Relaxed structures from a DFT study of one Ne atom in amorphous SiO2 with one OH group to six Si (modelled as Si36O75H6)

They can include metastable forms, forms that only their symmetry keeps from distorting, and reference structures, such as a clean host or a free molecule. Many lattices were held, and may come from another functional. Learned potentials proposed many of the starting structures, and made any amorphous part.

A cell of the film with one added Ne (6 H, 1 Ne, 75 O and 36 Si atoms), relaxed in r2SCAN+rVV10:
118
Lattice="11.9688 -0.2539 -0.1469 -0.2523 11.9555 0.0988 -0.1467 0.0987 11.6706" pbc="T T T"
Si 11.307 1.595 -0.049
O 10.85 9.958 -0.032
O 3.476 0.832 0.078
O 7.78 3.163 0.09
O 5.173 3.307 0.327
Si 8.058 4.766 0.286
O 0.919 1.598 0.376
Si -0.001 4.669 0.352
Si 4.972 9.143 0.367
O 6.625 5.477 0.55
O 4.888 10.761 0.662
Si 5.149 4.847 0.843
O 10.579 1.171 1.326
O 8.82 8.849 1.295
O 9.059 5.109 1.517
O 5.431 8.376 1.701
O 11.611 4.322 1.792
H 5.638 0.057 2.265
H 6.154 8.687 2.264
O 4.796 4.883 2.395
Si 10.176 4.569 2.532
Si 10.855 0.188 2.583
O 5.439 0.946 2.592
O 9.494 10.989 2.669
O 0.083 11.69 2.732
Si 9.071 9.436 2.784
O 2.872 0.322 2.911
O 9.553 3.243 3.229
Si 4.135 1.147 3.534
H 10.238 7.632 3.567
O 10.197 8.602 3.582
O 7.634 9.464 3.572
Si 1.395 11.423 3.626
O 3.855 2.732 3.675
O 10.544 5.617 3.738
Ne 7.494 6.551 3.668
Si 4.58 4.187 3.83
O 1.741 9.825 3.822
O 10.685 1.034 3.985
Si 10.151 2.472 4.524
O 6.039 4.058 4.503
O 3.609 5.194 4.633
O 1.047 5.642 4.904
O 1.345 0.047 5.01
O 4.37 0.516 5.028
Si 11.468 5.11 5.007
O 4.08 9.782 4.954
O 11.274 3.488 5.13
Si 2.574 9.205 5.097
Si 7.545 10.069 5.096
H 9.215 11.652 5.143
O 6.305 11.084 5.221
O 2.642 7.612 5.279
H 6.198 3.748 5.406
Si 2.514 6.003 5.466
O 8.908 10.817 5.518
Si 4.755 11.081 5.649
O 9.065 2.191 5.699
O 7.357 8.842 6.126
O 10.971 5.949 6.292
O 1.904 9.87 6.449
Si 1.006 11.238 6.522
O 11.457 10.537 6.63
O 2.676 5.528 7.02
Si 8.615 2.86 7.116
O 7.014 3.13 7.092
O 8.477 6.677 7.074
O 4.506 10.923 7.238
O 9.359 4.251 7.328
Si 9.79 5.786 7.387
Si 8.158 8.232 7.38
O 1.772 0.329 7.538
O 1.926 3.031 7.481
O 4.501 3.643 7.561
O 9.589 8.94 7.599
Si 3 4.19 7.884
Si 10.528 10.196 7.896
O 5.557 1.226 8.025
O 11.645 1.558 8.051
Si 5.777 2.809 8.101
Si 1.304 1.727 8.21
H 2.29 9.146 8.301
O 9.66 11.49 8.307
O 9.024 1.929 8.374
Si 5.09 11.647 8.55
O 7.272 8.402 8.72
Si 10.286 0.995 8.761
O 10.389 6.186 8.826
O 6.475 10.918 8.958
O 11.524 9.857 9.122
O 2.685 9.208 9.181
O 2.904 4.478 9.469
O 6.144 3.219 9.615
O 1.885 1.722 9.708
Si 6.943 9.596 9.764
O 4.128 11.61 9.849
O 2.085 6.82 10.173
O 10.545 0.891 10.358
Si 9.954 6.334 10.368
Si 2.262 8.388 10.5
O 8.624 5.44 10.625
O 8.261 10.037 10.597
Si 2.574 5.409 10.747
O 9.626 7.853 10.737
O 5.829 9.039 10.779
Si 0.03 10.179 10.809
O 1.055 11.394 11.018
Si 1.847 0.938 11.117
O 0.832 8.828 11.133
Si 6.218 2.713 11.159
O 11.011 3.259 11.229
Si 4.67 0.163 11.269
O 5.987 1.12 11.251
O 11.191 5.865 11.283
Si 9.314 9.225 11.506
O 3.881 5.697 11.643
O 3.383 8.672 11.623
O 1.428 4.724 11.685

A cell of the film with one added Ne (6 H, 1 Ne, 75 O and 36 Si atoms), relaxed in r2SCAN+rVV10:
118
Lattice="11.9688 -0.2539 -0.1469 -0.2523 11.9555 0.0988 -0.1467 0.0987 11.6706" pbc="T T T"
Si 11.305 1.601 -0.052
O 10.854 9.967 -0.029
O 3.48 0.852 0.068
O 7.778 3.171 0.084
O 5.171 3.308 0.32
Si 8.05 4.774 0.288
O 0.919 1.609 0.371
Si -0.008 4.674 0.354
Si 4.964 9.151 0.369
O 6.616 5.481 0.55
O 4.876 10.77 0.656
Si 5.141 4.846 0.839
O 10.58 1.168 1.322
O 8.834 8.843 1.3
O 9.046 5.113 1.525
O 5.416 8.389 1.708
O 11.605 4.33 1.795
H 5.626 0.043 2.24
H 6.155 8.681 2.261
O 4.782 4.879 2.389
Si 10.169 4.572 2.534
Si 10.856 0.188 2.58
O 5.439 0.93 2.578
O 9.49 10.992 2.672
O 0.082 11.683 2.727
Si 9.092 9.432 2.788
O 2.873 0.307 2.901
O 9.554 3.24 3.227
Si 4.137 1.134 3.521
H 10.283 7.646 3.563
O 10.242 8.615 3.568
O 7.663 9.43 3.592
Si 1.395 11.412 3.618
O 3.855 2.718 3.659
O 10.532 5.619 3.743
Si 4.57 4.176 3.821
O 1.743 9.815 3.815
O 10.691 1.034 3.982
Ne 5.809 7.14 4.376
Si 10.152 2.471 4.522
O 6.03 4.056 4.493
O 3.585 5.168 4.626
O 1.035 5.655 4.905
O 4.084 9.778 4.946
O 1.346 0.038 5.001
O 4.376 0.51 5.018
Si 11.459 5.113 5.01
O 11.272 3.49 5.131
Si 2.58 9.199 5.09
Si 7.558 10.066 5.103
H 9.231 11.647 5.133
O 6.311 11.076 5.198
O 2.654 7.606 5.27
H 6.193 3.739 5.393
Si 2.509 5.998 5.46
O 8.915 10.823 5.524
Si 4.764 11.076 5.637
O 9.065 2.191 5.695
O 7.361 8.863 6.157
O 10.962 5.951 6.295
O 1.909 9.864 6.442
Si 1.01 11.233 6.516
O 11.462 10.534 6.631
O 2.673 5.527 7.015
Si 8.611 2.859 7.112
O 7.01 3.128 7.083
O 8.473 6.682 7.087
O 4.522 10.919 7.228
O 9.351 4.252 7.33
Si 9.784 5.786 7.393
Si 8.165 8.237 7.4
O 1.777 0.328 7.527
O 1.922 3.03 7.475
O 4.496 3.641 7.557
O 9.603 8.936 7.613
Si 2.995 4.188 7.879
Si 10.535 10.199 7.9
O 5.557 1.226 8.021
O 11.642 1.551 8.037
Si 5.774 2.81 8.094
Si 1.301 1.723 8.2
H 2.291 9.14 8.299
O 9.657 11.487 8.307
O 9.021 1.927 8.369
Si 5.093 11.647 8.545
O 7.285 8.405 8.743
Si 10.284 0.994 8.756
O 10.388 6.181 8.831
O 6.476 10.922 8.965
O 11.536 9.878 9.126
O 2.684 9.209 9.18
O 2.895 4.477 9.464
O 6.144 3.223 9.607
O 1.875 1.717 9.7
Si 6.945 9.604 9.778
O 4.125 11.613 9.841
O 2.079 6.821 10.169
O 10.549 0.897 10.352
Si 9.951 6.343 10.371
Si 2.259 8.388 10.498
O 8.617 5.457 10.632
O 8.258 10.051 10.615
Si 2.566 5.409 10.742
O 9.632 7.867 10.728
O 5.827 9.046 10.787
Si 0.036 10.187 10.815
O 1.065 11.395 11.037
Si 1.847 0.945 11.116
O 0.829 8.829 11.131
O 5.989 1.123 11.239
Si 6.217 2.718 11.151
O 11.001 3.265 11.233
Si 4.667 0.172 11.259
O 11.185 5.873 11.29
Si 9.319 9.233 11.511
O 3.873 5.695 11.638
O 3.379 8.673 11.623
O 1.419 4.726 11.68

A cell of the film with one added Ne (6 H, 1 Ne, 75 O and 36 Si atoms), relaxed in r2SCAN+rVV10:
118
Lattice="11.9688 -0.2539 -0.1469 -0.2523 11.9555 0.0988 -0.1467 0.0987 11.6706" pbc="T T T"
Si 11.297 1.56 -0.029
O 1.592 4.585 0.021
O 4.033 5.58 -0.001
O 3.465 0.784 0.072
O 7.785 3.156 0.079
Si 8.068 4.758 0.283
O 0.901 1.513 0.392
O 5.181 3.295 0.368
Si 0.017 4.634 0.358
Si 5.032 9.117 0.357
O 6.636 5.468 0.549
O 4.898 10.731 0.647
Si 5.163 4.841 0.867
O 8.903 8.847 1.28
O 10.573 1.173 1.36
Ne 2.213 10.193 1.411
O 9.069 5.095 1.517
O 5.463 8.36 1.707
O 11.619 4.291 1.797
H 5.705 0.132 2.342
H 6.199 8.653 2.263
O 4.825 4.894 2.421
Si 10.186 4.556 2.535
Si 10.857 0.199 2.621
O 5.449 1.022 2.619
O 9.525 10.974 2.687
Si 9.138 9.41 2.778
O 0.103 11.744 2.805
O 2.89 0.384 2.986
O 9.548 3.243 3.245
Si 4.167 1.197 3.597
H 10.32 7.62 3.56
O 10.28 8.59 3.564
O 7.698 9.388 3.56
O 10.564 5.609 3.733
Si 1.41 11.497 3.709
O 3.896 2.78 3.773
Si 4.608 4.248 3.878
O 1.702 9.892 3.936
O 10.653 1.03 4.023
Si 10.132 2.477 4.548
O 6.066 4.16 4.56
O 3.626 5.278 4.642
O 1.057 5.629 4.925
Si 11.474 5.103 5.013
O 4.067 9.783 4.982
O 1.391 0.143 5.09
O 4.43 0.526 5.067
O 11.268 3.484 5.146
Si 7.565 10.02 5.069
O 6.32 11.034 5.134
H 9.214 11.624 5.139
Si 2.555 9.245 5.175
O 2.582 7.651 5.349
H 6.224 3.842 5.46
Si 2.51 6.034 5.496
O 8.908 10.79 5.518
Si 4.796 11.067 5.647
O 9.043 2.205 5.719
O 7.348 8.809 6.113
O 10.965 5.945 6.29
O 1.929 9.936 6.536
O 11.461 10.584 6.609
Si 1.018 11.298 6.579
O 2.69 5.544 7.041
Si 8.61 2.861 7.147
O 7.016 3.168 7.126
O 8.48 6.653 7.097
O 4.605 10.9 7.241
O 9.388 4.232 7.373
Si 9.802 5.773 7.403
Si 8.169 8.216 7.364
O 1.893 3.069 7.488
O 4.488 3.62 7.548
O 9.603 8.931 7.525
O 1.753 0.363 7.628
Si 3.002 4.196 7.892
Si 10.532 10.183 7.858
O 5.592 1.225 8.024
O 11.624 1.586 8.11
Si 5.77 2.813 8.112
Si 1.283 1.782 8.256
H 2.352 9.198 8.271
O 9.681 11.471 8.32
O 8.995 1.898 8.388
Si 5.145 11.647 8.558
O 7.315 8.424 8.716
Si 10.266 0.981 8.79
O 10.419 6.178 8.831
O 6.534 10.947 8.999
O 2.813 9.119 9.119
O 11.526 9.767 9.06
O 2.945 4.468 9.48
O 6.103 3.219 9.635
O 1.893 1.837 9.745
Si 7.017 9.613 9.774
O 4.153 11.601 9.835
O 2.088 6.784 10.18
O 10.498 0.867 10.39
Si 9.984 6.316 10.373
Si 2.342 8.352 10.449
O 8.643 5.437 10.628
O 8.351 10.045 10.582
O 9.68 7.84 10.735
Si 0.08 10.167 10.724
Si 2.591 5.383 10.761
O 5.933 9.04 10.808
O 1.054 11.435 10.816
Si 1.848 0.943 11.087
O 0.93 8.857 11.07
Si 6.209 2.707 11.175
O 11.036 3.223 11.234
Si 4.675 0.139 11.266
O 5.981 1.112 11.266
O 11.214 5.833 11.289
Si 9.394 9.223 11.493
O 3.481 8.596 11.562
O 10.792 10.042 11.606

A cell of the film with one added Ne (6 H, 1 Ne, 75 O and 36 Si atoms), relaxed in r2SCAN+rVV10:
118
Lattice="11.9688 -0.2539 -0.1469 -0.2523 11.9555 0.0988 -0.1467 0.0987 11.6706" pbc="T T T"
Si 11.286 1.591 -0.036
O 1.555 4.617 0.024
O 3.458 0.804 0.082
O 7.741 3.163 0.107
Si 4.901 9.061 0.223
O 5.123 3.332 0.272
Si 8.03 4.761 0.319
O 0.894 1.581 0.397
Si -0.017 4.661 0.378
O 4.869 10.675 0.482
O 6.597 5.475 0.581
Si 5.106 4.856 0.832
O 10.559 1.166 1.343
O 8.863 8.79 1.316
O 5.392 8.246 1.522
O 9.03 5.089 1.559
O 11.593 4.297 1.817
H 6.223 8.441 1.972
O 4.72 4.844 2.376
Si 10.864 0.179 2.59
H 6.05 0.559 2.563
O 5.416 1.281 2.577
Si 10.16 4.546 2.561
O 9.532 10.954 2.664
O 0.111 11.722 2.738
Si 9.131 9.395 2.796
O 2.902 0.383 2.911
Ne 5.274 10.497 2.908
O 9.542 3.216 3.254
Si 4.128 1.245 3.563
H 10.32 7.615 3.589
O 10.284 8.585 3.579
O 7.706 9.408 3.596
Si 1.431 11.475 3.628
O 3.743 2.799 3.813
O 10.545 5.581 3.776
O 1.766 9.877 3.833
Si 4.55 4.226 3.85
O 10.665 1 4.003
Si 10.141 2.442 4.545
O 6.034 4.065 4.462
O 3.67 5.311 4.657
O 1.075 5.566 4.889
O 1.386 0.107 5.011
O 4.444 0.497 4.979
Si 11.496 5.06 5.023
O 4.06 9.739 5.033
O 11.279 3.442 5.146
Si 2.534 9.224 5.133
Si 7.581 10.023 5.107
H 9.267 11.605 5.138
O 6.327 11.021 5.24
O 2.534 7.632 5.321
H 6.214 3.822 5.381
Si 2.505 6.017 5.486
O 8.921 10.801 5.545
Si 4.77 11.055 5.647
O 9.049 2.171 5.716
O 7.398 8.79 6.124
O 11.049 5.907 6.325
O 1.841 9.903 6.463
Si 0.985 11.296 6.517
O 11.416 10.648 6.593
O 2.672 5.521 7.033
Si 8.611 2.865 7.126
O 7.025 3.217 7.091
O 8.554 6.648 7.076
O 4.489 10.95 7.23
O 9.422 4.218 7.336
Si 9.855 5.751 7.41
Si 8.221 8.199 7.37
O 1.88 3.046 7.51
O 1.758 0.358 7.551
O 4.476 3.605 7.559
O 9.644 8.933 7.571
O 5.675 1.226 7.949
Si 2.986 4.18 7.896
Si 10.515 10.238 7.861
O 11.602 1.546 8.064
Si 5.791 2.818 8.079
Si 1.262 1.739 8.235
H 2.209 9.192 8.26
O 9.601 11.483 8.328
O 8.978 1.925 8.391
Si 5.11 11.677 8.518
O 7.334 8.375 8.701
Si 10.24 0.99 8.779
O 10.418 6.137 8.865
O 6.453 10.887 8.949
O 2.618 9.183 9.137
O 11.544 9.936 9.069
O 2.91 4.461 9.483
O 6.138 3.198 9.603
O 1.833 1.722 9.736
Si 6.9 9.543 9.729
O 4.101 11.725 9.773
O 2.006 6.782 10.132
O 10.511 0.893 10.374
Si 9.947 6.321 10.394
Si 2.168 8.355 10.44
O 5.714 8.915 10.611
Si 2.545 5.403 10.744
O 8.609 5.442 10.665
O 9.615 7.854 10.701
O 8.145 9.985 10.668
Si -0.01 10.191 10.773
O 1.038 11.373 11.049
Si 1.824 0.922 11.136
O 0.736 8.801 11.064
Si 4.649 0.157 11.228
Si 6.185 2.714 11.154
O 10.994 3.256 11.245
O 5.963 1.121 11.276
O 11.165 5.868 11.342
Si 9.279 9.204 11.502
O 3.848 5.73 11.636
O 3.276 8.632 11.573
O 10.646 10.077 11.58
